Relaxed structures from a DFT study of the aqueous cleavage of the Si-N bond of Si(NH2)3-NHSi(CH3)3 (a cluster model of SiCN) by water (helped by H3PO4); 3 further explicit waters

They can include metastable forms and fragments. Learned potentials proposed many of the starting structures.

The reactants' complex (3 C, 27 H, 4 N, 8 O, 1 P and 2 Si atoms, singlet), relaxed in B3LYP-D4 in a continuum of water:
45
pbc="F F F"
C -1.15 -2.755 1.147
Si -0.956 -1.084 1.952
C -2.58 -0.51 2.673
C 0.388 -1.069 3.244
N -0.452 0.022 0.652
Si 0.075 1.653 0.782
N 1.679 1.682 1.369
N -0.826 2.867 1.544
N 0.041 2.147 -0.976
O -2.629 1.545 -1.719
O 2.172 -2.244 -2.771
P 2.044 -0.969 -1.994
O 3.483 -0.283 -1.983
O 1.753 -1.31 -0.454
O 0.998 0.025 -2.458
O -0.097 -2.904 -4.216
O -1.557 -0.851 -2.6
O 3.491 2.084 -0.803
H -1.553 -3.491 1.862
H -0.186 -3.132 0.769
H -1.848 -2.692 0.295
H -2.48 0.492 3.122
H -2.93 -1.203 3.456
H -3.357 -0.458 1.892
H 0.149 -1.786 4.046
H 1.361 -1.351 2.81
H 0.492 -0.073 3.704
H -1.079 -0.1 -0.15
H 2.885 1.992 -0.024
H 2.098 0.803 1.671
H -0.759 3.001 2.551
H -1.747 3.137 1.2
H 0.527 1.434 -1.579
H 0.459 3.067 -1.152
H -2.352 0.668 -2.083
H 0.959 -0.835 -0.07
H 1.953 2.436 1.998
H -0.612 -0.553 -2.511
H -3.084 1.991 -2.448
H 0.731 -2.697 -3.719
H -0.743 -2.28 -3.839
H -1.681 -1.51 -1.9
H -0.944 2.165 -1.327
H 3.508 0.616 -1.532
H 4.355 2.315 -0.429

The products' complex (3 C, 27 H, 4 N, 8 O, 1 P and 2 Si atoms, singlet), relaxed in B3LYP-D4 in a continuum of water:
45
pbc="F F F"
C 2.304 2.015 1.415
Si 3.09 1.301 -0.106
C 2.038 1.474 -1.626
C 4.846 1.847 -0.355
N 3.173 -0.509 0.215
Si -3.599 -0.208 -0.488
N -5.216 -1.225 -0.019
N -4.511 0.724 -1.592
N -1.972 0.81 -0.955
O -2.871 -1.661 -0.879
O -1.353 -2.517 1.322
P -0.148 -1.42 1.435
O -0.804 -0.041 1.526
O 0.686 -1.557 0.149
O 0.619 -1.827 2.68
O -3.428 0.198 1.116
O 3.199 -1.193 3.005
O -0.516 -1.606 -2.192
H 1.316 1.563 1.594
H 2.933 1.844 2.304
H 2.17 3.102 1.293
H 1.02 1.096 -1.443
H 2.469 0.917 -2.474
H 1.965 2.535 -1.915
H 5.302 1.34 -1.221
H 5.457 1.631 0.537
H 4.883 2.934 -0.537
H 2.208 -0.952 0.128
H -5.942 -0.641 0.409
H -4.993 -1.956 0.663
H -5.501 0.59 -1.772
H -4.121 1.465 -2.166
H -1.254 0.607 -0.238
H -2.13 1.822 -0.936
H 3.807 -1.008 -0.419
H -1.959 -2.316 0.569
H -5.646 -1.695 -0.823
H -2.058 -1.65 -1.449
H -0.308 -2.452 -2.615
H 3.46 -0.727 1.193
H -2.479 0.164 1.416
H 2.227 -1.406 2.905
H 3.224 -0.389 3.545
H -0.01 -1.607 -1.324
H -1.573 0.584 -1.871

An intermediate (3 C, 27 H, 4 N, 8 O, 1 P and 2 Si atoms, singlet), relaxed in B3LYP-D4 in a continuum of water:
45
pbc="F F F"
C -2.805 2.225 -0.779
Si -1.826 1.88 0.764
C -1.28 3.475 1.563
C -2.682 0.796 2.009
N -0.266 1.092 0.255
Si -0.069 -0.66 -0.564
N 0.073 -1.43 1.199
N -0.193 0.174 -2.311
N 0.24 -2.429 -1.359
O 1.39 2.58 -1.733
O 3.889 -0.97 0.301
P 2.818 0.123 0.297
O 1.637 -0.431 -0.647
O 3.312 1.421 -0.348
O 2.189 0.351 1.677
O 2.977 -3.29 -0.511
O 1.202 -4.135 1.376
O -1.761 -0.932 -0.673
H -3.677 2.853 -0.533
H -2.189 2.777 -1.507
H -3.165 1.302 -1.256
H -0.638 3.28 2.438
H -2.153 4.056 1.904
H -0.712 4.1 0.854
H -1.989 0.517 2.821
H -3.519 1.353 2.461
H -3.082 -0.125 1.561
H 0.203 1.759 -0.384
H 0.812 -0.896 1.7
H -0.783 -1.371 1.757
H -1.164 0.337 -2.593
H 0.241 -0.375 -3.059
H -0.372 -3.139 -0.944
H 0.043 -2.461 -2.363
H 1.361 3.529 -1.544
H 0.292 1.085 -2.321
H 2.166 2.211 -1.208
H 1.211 -2.752 -1.231
H 0.374 -2.422 1.225
H -2.156 -1.529 -0.024
H 0.67 -4.838 0.974
H 3.372 -2.412 -0.204
H 1.894 -3.923 0.701
H 0.391 1.084 1.055
H 3.72 -3.841 -0.795

An intermediate (3 C, 27 H, 4 N, 8 O, 1 P and 2 Si atoms, singlet), relaxed in B3LYP-D4 in a continuum of water:
45
pbc="F F F"
C 1.923 1.352 2.728
Si 0.289 0.608 2.243
C -1.079 1.845 2.536
C -0.131 -1.001 3.077
N 0.249 0.35 0.438
Si 1.394 -0.838 -0.567
N 0.458 -0.288 -2.183
N 0.03 -2.205 -0.329
N 2.597 0.707 -0.835
O 2.331 -1.814 -1.644
O -2.322 -0.592 -0.142
P -2.928 0.05 -1.386
O -3.339 -0.958 -2.451
O -2.055 1.171 -1.955
O -4.299 0.747 -0.81
O 2.208 -1.298 0.869
O -1.24 -2.435 -3.265
O -0.336 2.926 -0.928
H 2.156 2.216 2.083
H 2.75 0.631 2.657
H 1.866 1.718 3.767
H -2.045 1.466 2.167
H -0.871 2.801 2.029
H -1.182 2.049 3.615
H -1.058 -1.42 2.653
H 0.668 -1.748 2.973
H -0.306 -0.822 4.15
H -0.743 0.071 0.244
H 1.108 0.095 -2.875
H -0.315 0.395 -2.085
H 0.064 -2.904 -1.075
H 0.182 -2.703 0.551
H 2.165 1.558 -1.21
H 3.042 0.976 0.048
H -2.048 -1.909 -3.003
H -0.938 -1.826 -0.306
H 0.02 -1.106 -2.645
H 2.867 -2.496 -1.217
H -0.743 3.446 -0.22
H 0.28 1.295 0.017
H 3.112 -1.62 0.759
H -4.804 1.2 -1.505
H -1.268 -2.476 -4.232
H -1.061 2.329 -1.264
H 3.355 0.456 -1.477

An intermediate (3 C, 27 H, 4 N, 8 O, 1 P and 2 Si atoms, singlet), relaxed in B3LYP-D4 in a continuum of water:
45
pbc="F F F"
C 2.761 0.551 1.23
Si 0.975 0.246 1.684
C 0.335 1.661 2.727
C 0.835 -1.36 2.628
N 0.121 0.156 0.131
Si -1.559 0.471 -0.291
N -2.395 -0.67 -1.351
N -2.336 1.917 0.193
N -2.208 -0.521 1.257
O 2.584 1.238 -2.32
O 0.599 -0.456 -3.042
P 0.551 -1.94 -2.702
O 0.908 -2.099 -1.14
O -0.966 -2.424 -2.806
O 1.412 -2.867 -3.49
O -1.242 -3.224 0.554
O -0.987 1.317 -1.926
O 0.831 3.183 -1.581
H 3.391 0.578 2.135
H 2.878 1.513 0.706
H 3.144 -0.248 0.573
H -0.712 1.522 3.041
H 0.945 1.758 3.641
H 0.398 2.611 2.172
H -0.187 -1.576 2.975
H 1.48 -1.303 3.521
H 1.177 -2.21 2.017
H 0.723 0.657 -0.525
H -3.113 -1.249 -0.917
H -2.827 -0.21 -2.154
H -2.211 2.792 -0.308
H -2.646 2.073 1.147
H -3.233 -0.54 1.278
H -1.892 -1.507 1.192
H 1.915 0.551 -2.58
H 3.05 0.859 -1.56
H -0.381 2.113 -1.79
H 0.622 -1.285 -0.601
H -1.556 -1.805 -2.244
H -0.821 -3.685 1.294
H -0.504 -3.009 -0.05
H -0.431 0.661 -2.46
H -1.921 -0.163 2.172
H 0.93 3.376 -0.635
H 1.563 2.547 -1.796

An intermediate (3 C, 27 H, 4 N, 8 O, 1 P and 2 Si atoms, singlet), relaxed in B3LYP-D4 in a continuum of water:
45
pbc="F F F"
C -0.037 -3.077 1.03
Si -1.306 -1.903 0.322
C -2.115 -2.661 -1.187
C -2.608 -1.496 1.598
N -0.526 -0.379 -0.113
Si 0.8 -0.202 -1.244
N -0.412 0.268 -2.75
N 1.406 -1.485 -2.199
N 2.154 -0.64 0.131
O 1.353 1.379 -1.304
O 1.976 2.061 1.214
P 0.834 2.264 2.197
O -0.134 3.408 1.628
O 1.182 2.626 3.602
O -0.047 0.931 2.236
O -2.769 1.681 -0.616
O 4.516 1.54 2.056
O -0.548 3.299 -1.022
H 0.474 -2.642 1.905
H 0.722 -3.365 0.286
H -0.539 -4.001 1.363
H -2.644 -3.593 -0.928
H -1.368 -2.896 -1.962
H -2.849 -1.963 -1.624
H -3.331 -0.764 1.202
H -2.158 -1.071 2.509
H -3.167 -2.403 1.883
H -0.188 0.45 1.351
H -1.028 1.054 -2.524
H 0.107 0.542 -3.591
H 2.125 -2.131 -1.889
H 1.019 -1.759 -3.096
H 3.097 -0.705 -0.265
H 1.98 -1.521 0.621
H -1.023 -0.509 -3.019
H 1.711 1.707 -0.437
H -0.28 3.392 0.641
H 2.193 0.105 0.84
H -1.275 0.291 -0.339
H -2.059 2.341 -0.774
H -3.031 1.818 0.307
H 4.486 1.487 3.023
H 3.584 1.738 1.79
H 0.173 2.681 -1.3
H -0.448 4.104 -1.553

An intermediate (3 C, 27 H, 4 N, 8 O, 1 P and 2 Si atoms, singlet), relaxed in B3LYP-D4 in a continuum of water:
45
pbc="F F F"
C 0.143 -3.218 0.824
Si -1.048 -1.982 0.113
C -1.667 -2.447 -1.575
C -2.436 -1.614 1.291
N -0.165 -0.379 -0.09
Si 1.348 -0.204 -1.108
N 0.284 0.349 -2.664
N 1.94 -1.514 -2.009
N 2.461 -0.738 0.407
O 1.905 1.353 -1.005
O 2.483 1.847 1.487
P 1.278 2.103 2.409
O 0.567 3.475 1.88
O 1.65 2.394 3.842
O 0.24 0.976 2.252
O -2.137 1.662 -0.647
O -2.316 1.741 2.117
O 0.061 3.379 -0.839
H 0.55 -2.875 1.789
H 0.976 -3.44 0.141
H -0.399 -4.16 1.01
H -2.282 -3.359 -1.504
H -0.84 -2.648 -2.273
H -2.295 -1.646 -1.996
H -3.115 -0.85 0.883
H -2.052 -1.256 2.259
H -3.019 -2.532 1.471
H 0.043 0.038 0.866
H -0.324 1.151 -2.473
H 0.905 0.643 -3.426
H 2.607 -2.191 -1.653
H 1.657 -1.73 -2.961
H 3.427 -0.899 0.102
H 2.173 -1.588 0.899
H -0.317 -0.387 -3.051
H 2.217 1.627 -0.082
H 0.361 3.466 0.913
H 2.511 0.038 1.096
H -0.89 0.294 -0.43
H -1.467 2.361 -0.805
H -2.309 1.721 0.324
H -2.349 2.657 2.43
H -1.359 1.471 2.224
H 0.773 2.737 -1.07
H 0.226 4.172 -1.37

An intermediate (3 C, 27 H, 4 N, 8 O, 1 P and 2 Si atoms, singlet), relaxed in B3LYP-D4 in a continuum of water:
45
pbc="F F F"
C 1.815 2.425 -0.519
Si 0.344 2.243 -1.638
C 0.513 0.986 -2.998
C -0.143 3.899 -2.345
N -1.093 1.775 -0.595
Si -1.334 0.113 0.434
N -1.429 -1.484 1.542
N -2.137 -0.75 -0.935
N -0.306 0.912 1.912
O 0.311 -0.446 -0.166
O 0.975 -2.751 2.294
P 2.277 -1.948 2.293
O 3.503 -2.763 1.961
O 2.139 -0.655 1.466
O 2.457 -1.336 3.807
O -2.724 0.786 1.213
O -0.198 -2.548 -1.692
O 0.189 -4.377 0.338
H 2.647 2.878 -1.083
H 2.157 1.465 -0.109
H 1.576 3.098 0.321
H 1.137 1.407 -3.803
H -0.474 0.75 -3.428
H 0.974 0.052 -2.653
H -0.324 4.636 -1.546
H -1.057 3.82 -2.956
H 0.663 4.288 -2.989
H -1.925 1.822 -1.197
H -0.512 -1.894 1.834
H -1.921 -2.234 1.049
H -3.06 -1.12 -0.702
H -2.252 -0.223 -1.801
H 0.626 0.484 2.036
H -0.811 0.797 2.796
H -1.068 -2.091 -1.499
H 1.13 -0.574 0.507
H -1.967 -1.311 2.396
H 0.282 -1.235 -0.781
H 0.556 -3.799 1.067
H -1.261 2.549 0.059
H -3.529 0.742 0.681
H 2.622 -2.027 4.467
H -0.104 -3.257 -1.011
H 0.883 -5.026 0.152
H -0.148 1.92 1.822

An intermediate (3 C, 27 H, 4 N, 8 O, 1 P and 2 Si atoms, singlet), relaxed in B3LYP-D4 in a continuum of water:
45
pbc="F F F"
C -0.942 -2.427 -1.758
Si -1.37 -0.642 -1.447
C -3.007 -0.377 -0.605
C -1.311 0.318 -3.049
N -0.045 0.087 -0.448
Si 0.315 -0.27 1.427
N 0.801 -0.63 3.333
N -0.964 0.887 2.017
N 1.756 -1.506 0.886
O -0.682 -1.685 1.464
O 2.634 1.981 -2.41
P 3.386 0.726 -1.736
O 4.701 0.593 -2.434
O 2.455 -0.467 -1.727
O 3.657 1.173 -0.223
O 1.629 0.935 1.383
O 0.352 2.914 -1.25
O -2.951 -0.579 3.139
H -1.625 -2.846 -2.516
H -1.019 -3.035 -0.846
H 0.085 -2.512 -2.149
H -3.822 -0.65 -1.296
H -3.111 -0.981 0.307
H -3.137 0.684 -0.336
H -2.051 -0.077 -3.765
H -0.315 0.248 -3.516
H -1.536 1.385 -2.883
H 0.832 -0.106 -0.974
H -0.036 -0.625 3.922
H 1.237 -1.546 3.477
H -1.415 1.435 1.284
H -0.631 1.567 2.702
H 1.423 -2.472 0.86
H 2.131 -1.279 -0.053
H 0.527 3.715 -0.732
H 1.79 2.266 -1.971
H 1.444 0.068 3.718
H -1.53 -1.538 1.911
H -3.72 -0.498 2.557
H -0.108 1.112 -0.536
H 2.858 1.071 0.396
H 1.31 1.835 1.534
H -0.302 3.18 -1.915
H -2.256 0.048 2.743
H 2.561 -1.481 1.518

An intermediate (3 C, 27 H, 4 N, 8 O, 1 P and 2 Si atoms, singlet), relaxed in B3LYP-D4 in a continuum of water:
45
pbc="F F F"
C -2.257 -1.834 1.212
Si -0.465 -1.413 1.557
C -0.281 -1.075 3.392
C 0.654 -2.824 1.055
N 0.029 -0.024 0.633
Si -0.541 1.578 0.641
N 1.016 2.312 1.546
N -1.574 2.281 1.786
N -0.024 2.456 -0.908
O -2.151 1.191 -0.406
O 0.765 0.663 -2.774
P 1.807 -0.439 -2.52
O 2.388 -0.39 -1.115
O 3.1 -0.074 -3.463
O 1.311 -1.813 -2.942
O -1.136 -2.718 -2.43
O -1.786 -0.062 -2.568
O 3.335 1.827 -0.054
H -2.927 -1.014 1.522
H -2.558 -2.736 1.771
H -2.423 -2.023 0.14
H -0.903 -0.216 3.696
H 0.766 -0.838 3.644
H -0.59 -1.946 3.995
H 0.391 -3.741 1.608
H 0.572 -3.04 -0.022
H 1.708 -2.588 1.273
H 0.908 -0.161 0.113
H 1.131 1.863 2.46
H 0.972 3.322 1.719
H -2.587 2.28 1.728
H -1.239 2.711 2.643
H 0.346 1.758 -1.634
H 0.711 3.159 -0.783
H -2.89 0.791 0.079
H 2.882 -0.071 -4.409
H 1.9 2.137 1.019
H -0.837 0.199 -2.748
H -2.027 0.621 -1.273
H -0.192 -2.417 -2.577
H -1.15 -3.088 -1.536
H -1.725 -1.043 -2.456
H -0.812 2.938 -1.354
H 2.997 1.002 -0.513
H 3.384 2.5 -0.749

An intermediate (3 C, 27 H, 4 N, 8 O, 1 P and 2 Si atoms, singlet), relaxed in B3LYP-D4 in a continuum of water:
45
pbc="F F F"
C -0.661 -3.376 1.724
Si 0.427 -3.159 0.217
C -0.612 -3.279 -1.336
C 1.742 -4.486 0.193
N 1.325 -1.643 0.28
Si 1.032 0.033 0.385
N 0.908 0.974 -1.206
N 2.98 0.41 0.367
N -0.896 -0.155 0.325
O -1.044 2.501 2.538
O -2.485 4.649 -0.717
P -1.85 3.155 -0.93
O -0.344 3.412 -0.835
O -2.291 2.645 -2.294
O -2.358 2.272 0.213
O 0.981 0.949 1.745
O 0.572 4.501 1.435
O -1.386 0.143 -2.693
H -1.101 -4.387 1.716
H -1.497 -2.659 1.764
H -0.073 -3.268 2.65
H -1.479 -2.6 -1.336
H -1.006 -4.306 -1.432
H -0.007 -3.062 -2.231
H 2.368 -4.443 1.099
H 1.28 -5.486 0.146
H 2.401 -4.376 -0.685
H 0.16 1.418 2.062
H 0.209 0.555 -1.858
H 0.543 1.957 -1.045
H 3.422 0.048 1.219
H 3.168 1.418 0.363
H -1.409 0.759 0.315
H -1.248 -0.656 1.146
H 3.497 0.007 -0.423
H -3.455 4.651 -0.753
H 1.783 1.062 -1.732
H -0.501 3.302 2.362
H -1.307 -0.036 -3.641
H 2.32 -1.869 0.259
H 0.283 5.425 1.457
H -1.617 2.447 1.725
H 0.237 4.143 0.564
H -1.77 1.063 -2.62
H -1.241 -0.653 -0.502

An intermediate (3 C, 27 H, 4 N, 8 O, 1 P and 2 Si atoms, singlet), relaxed in B3LYP-D4 in a continuum of water:
45
pbc="F F F"
C 0.099 -3.285 2.011
Si 1.59 -2.458 1.224
C 2.456 -3.708 0.122
C 2.784 -1.932 2.574
N 1.138 -1.14 0.191
Si 0.201 0.319 0.479
N 0.239 0.74 -1.437
N 1.772 1.511 0.641
N -1.534 -0.535 0.172
O -0.801 1.923 0.706
O -1.52 2.961 -2.307
P -2.882 2.35 -1.984
O -2.977 1.975 -0.491
O -3.291 1.218 -2.905
O -4.022 3.492 -2.248
O 0.116 0.082 2.171
O 0.117 4.059 -0.536
O -1.723 -0.97 -2.808
H 0.408 -4.153 2.619
H -0.599 -3.646 1.237
H -0.45 -2.59 2.665
H 1.788 -4.063 -0.68
H 2.781 -4.586 0.705
H 3.351 -3.27 -0.351
H 2.327 -1.202 3.259
H 3.107 -2.802 3.171
H 3.685 -1.47 2.137
H -0.399 0.753 2.634
H -0.247 0.017 -1.995
H -0.224 1.625 -1.709
H 2.604 1.03 0.289
H 1.953 1.712 1.629
H -2.326 0.108 0.024
H -1.757 -1.119 0.981
H 1.719 2.417 0.161
H -1.748 1.967 0.236
H 1.196 0.784 -1.801
H -0.376 2.777 0.404
H -2.32 -0.176 -2.894
H 1.425 -1.3 -0.773
H -0.18 4.921 -0.208
H -3.882 4.29 -1.713
H -0.54 3.788 -1.242
H -1.541 -1.258 -3.714
H -1.517 -1.153 -0.646

An intermediate (3 C, 27 H, 4 N, 8 O, 1 P and 2 Si atoms, singlet), relaxed in B3LYP-D4 in a continuum of water:
45
pbc="F F F"
C -1.964 -0.493 2.522
Si -0.119 -0.281 2.814
C 0.305 -1.084 4.461
C 0.267 1.554 2.952
N 0.839 -1.08 1.617
Si 0.981 -0.806 -0.132
N 1.234 -0.482 -2.093
N -0.515 -2.012 -0.562
N 2.447 0.538 0.063
O -0.209 0.484 -0.145
O -2.126 0.781 -1.789
P -1.704 1.329 -3.22
O -1.92 0.278 -4.272
O -0.332 1.954 -3.145
O -2.819 2.458 -3.528
O 2.14 -2.075 -0.42
O 0.862 2.926 -0.954
O -0.873 -2.101 -3.521
H -2.546 -0.019 3.332
H -2.234 -1.562 2.497
H -2.28 -0.041 1.569
H 0.077 -2.163 4.451
H -0.27 -0.626 5.283
H 1.377 -0.968 4.697
H 0.004 2.099 2.032
H -0.291 2.011 3.787
H 1.343 1.711 3.141
H 2.276 -2.667 0.331
H 0.693 -1.139 -2.672
H 0.931 0.453 -2.394
H -1.379 -1.668 -0.135
H -0.335 -2.931 -0.152
H 3.322 0.222 -0.363
H 2.633 0.667 1.06
H -0.713 -2.163 -1.561
H -1.349 0.63 -1.129
H 2.211 -0.598 -2.372
H 0.15 1.392 -0.204
H -1.274 -1.263 -3.872
H 1.478 -1.766 2.015
H 0.459 3.753 -0.652
H -2.772 3.222 -2.929
H 0.38 2.675 -1.788
H -0.618 -2.621 -4.297
H 2.233 1.468 -0.321
